Relaxed structures: C2/m As2Te3(001) on Pnma CaH2(001)

3 cells of As2Te3(001) on 4 of CaH2(001), with [1-30] along [1-20]; the film is strained by −2.5% and −3.3% in the plane and +2.5% along its normal. The learned potential PET-MAD placed the film on the substrate, for up to three pairs of terminations. DFT then relaxed up to 6 Å on each side of the interface, with the rest of the substrate held and the rest of the film rigid, and the same atoms of each slab alone.

The strained slab of C2/m As2Te3(001) alone (36 As and 54 Te atoms), relaxed in r2SCAN+rVV10:
90
Lattice="7.0857 5.8846 0 -7.0857 5.8846 0 0 0 43.2" pbc="T T F"
As -1.111 3.161 7.075
As 5.976 5.122 7.076
As -1.109 7.084 7.076
Te 1.36 3.16 7.88
Te -5.726 5.119 7.881
Te 1.362 7.082 7.88
Te -2.127 5.122 8.597
Te 4.959 7.084 8.596
Te -2.126 9.045 8.597
As 0.588 1.204 9.887
As 0.588 5.128 9.887
As 0.589 9.048 9.889
Te 3.028 5.125 11.063
Te -4.057 7.087 11.063
Te 3.029 9.048 11.063
Te -0.44 3.16 11.655
Te -0.441 7.082 11.656
Te -0.44 11.005 11.655
As 2.028 3.173 12.816
As -5.058 5.135 12.816
As 2.028 7.097 12.816
Te -2.412 5.073 14.304
Te 4.673 7.034 14.304
Te -2.412 8.996 14.304
Te 1.147 1.187 14.804
Te 1.147 5.11 14.804
Te 1.147 9.033 14.804
As -3.514 3.125 15.827
As 3.571 5.087 15.827
As -3.514 7.048 15.827
As -0.229 3.197 17.135
As -0.229 7.121 17.135
As -0.229 11.044 17.135
Te 2.195 3.168 18.17
Te -4.891 5.129 18.17
Te 2.195 7.091 18.17
Te -1.317 1.244 18.672
Te -1.317 5.168 18.672
Te -1.317 9.091 18.672
As 1.319 1.194 20.146
As 1.319 5.117 20.146
As 1.319 9.04 20.146
Te -3.274 3.14 21.288
Te 3.812 5.102 21.288
Te -3.274 7.063 21.288
Te 0.321 3.178 21.924
Te 0.321 7.101 21.924
Te 0.321 11.024 21.924
As 2.811 3.174 23.056
As -4.274 5.135 23.056
As 2.811 7.097 23.056
Te -1.629 5.073 24.544
Te 5.456 7.034 24.544
Te -1.629 8.996 24.544
Te 1.93 5.11 25.044
Te -5.156 7.072 25.044
Te 1.93 9.034 25.044
As -2.731 3.125 26.067
As 4.354 5.087 26.067
As -2.731 7.048 26.067
As 0.554 3.197 27.375
As 0.554 7.121 27.375
As 0.554 11.044 27.375
Te 2.978 3.168 28.41
Te -4.108 5.129 28.41
Te 2.978 7.091 28.41
Te -0.534 1.244 28.912
Te -0.534 5.168 28.912
Te -0.534 9.091 28.912
As 2.102 5.117 30.386
As -4.984 7.078 30.386
As 2.102 9.04 30.386
Te -2.493 3.161 31.525
Te 4.592 5.122 31.525
Te -2.493 7.084 31.525
Te 1.121 3.16 32.185
Te -5.965 5.121 32.185
Te 1.121 7.083 32.185
As 3.598 3.161 33.325
As -3.487 5.122 33.325
As 3.598 7.084 33.325
Te -0.753 1.197 34.682
Te -0.753 5.12 34.682
Te -0.753 9.043 34.682
Te 2.824 5.125 35.341
Te -4.261 7.086 35.341
Te 2.824 9.048 35.341
As -1.797 3.157 36.175
As 5.289 5.119 36.175
As -1.797 7.08 36.175
